Relaxed crystal structures

Lu2ZrO5 (Cmcm), relaxed in HSE06:
{"group": "Cmcm", "cell": {"a": 4.061, "b": 10.958, "c": 10.771}, "sites": [["Lu", "8f", 0, 0.1397, 0.0642], ["Zr", "4c", 0, 0.8209, 0.25], ["O", "4c", 0, 0.2572, 0.25], ["O", "8f", 0, 0.0483, 0.6184], ["O", "8f", 0, 0.294, 0.5839]]}

Lu2ZrO5 (C2/c), relaxed in HSE06:
{"group": "C2/c", "cell": {"a": 11.452, "b": 5.474, "c": 7.593, "beta": 112.65}, "sites": [["Zr", "4a", 0, 0, 0], ["Lu", "8f", 0.1371, 0.501, 0.2409], ["O", "4e", 0, 0.8128, 0.25], ["O", "8f", 0.1774, 0.1507, 0.1493], ["O", "8f", 0.0748, 0.6698, -0.0473]]}

La2ZrO5 (C2/c), relaxed in HSE06:
{"group": "C2/c", "cell": {"a": 11.76, "b": 5.615, "c": 7.876, "beta": 110.38}, "sites": [["Zr", "4a", 0, 0, 0], ["La", "8f", 0.1718, 0.5269, 0.3324], ["O", "4e", 0, 0.8592, 0.25], ["O", "8f", 0.1485, 0.2412, 0.1039], ["O", "8f", 0.1364, 0.7528, 0.0332]]}

LaZrSbO6 (P312), relaxed in HSE06:
{"group": "P312", "cell": {"a": 5.401, "c": 5.147}, "sites": [["La", "1a", 0, 0, 0], ["Zr", "1d", "1/3", "2/3", 0.5], ["Sb", "1f", "2/3", "1/3", 0.5], ["O", "6l", 0.3745, 0.0154, 0.2861]]}

Sn24O47 (Amm2), no spin, relaxed in HSE06:
{"group": "Amm2", "cell": {"a": 9.556, "b": 13.484, "c": 13.44}, "sites": [["Sn", "2a", 0, 0, 0], ["Sn", "2a", 0, 0, 0.5002], ["Sn", "4d", 0, 0.2518, 0.2498], ["Sn", "4c", 0.334, 0, -0.0004], ["Sn", "4c", 0.333, 0, 0.4978], ["Sn", "8f", 0.3335, 0.25, 0.2492], ["Sn", "4c", 0.1619, 0, 0.2449], ["Sn", "4c", 0.1671, 0, 0.7493], ["Sn", "8f", 0.1667, 0.2507, -0.0001], ["Sn", "2b", 0.5, 0, 0.2505], ["Sn", "2b", 0.5, 0, 0.749], ["Sn", "4e", 0.5, 0.2502, -0.0013], ["O", "2a", 0, 0, 0.3478], ["O", "2a", 0, 0, 0.6531], ["O", "2a", 0, 0, 0.8475], ["O", "4d", 0, 0.2509, 0.0965], ["O", "4d", 0, 0.2509, 0.4028], ["O", "4c", 0.3349, 0, 0.1517], ["O", "4c", 0.3293, 0, 0.3442], ["O", "4c", 0.3338, 0, 0.6519], ["O", "4c", 0.333, 0, 0.8467], ["O", "8f", 0.334, 0.2503, 0.0962], ["O", "8f", 0.3325, 0.2504, 0.4024], ["O", "8f", 0.166, 0.0969, 0.0028], ["O", "8f", 0.1669, 0.097, 0.5002], ["O", "8f", 0.1654, 0.1542, 0.2474], ["O", "8f", 0.1671, 0.1523, 0.7497], ["O", "4e", 0.5, 0.0973, -0.0015], ["O", "4e", 0.5, 0.0968, 0.4971], ["O", "4e", 0.5, 0.1532, 0.2502], ["O", "4e", 0.5, 0.1529, 0.7496]]}
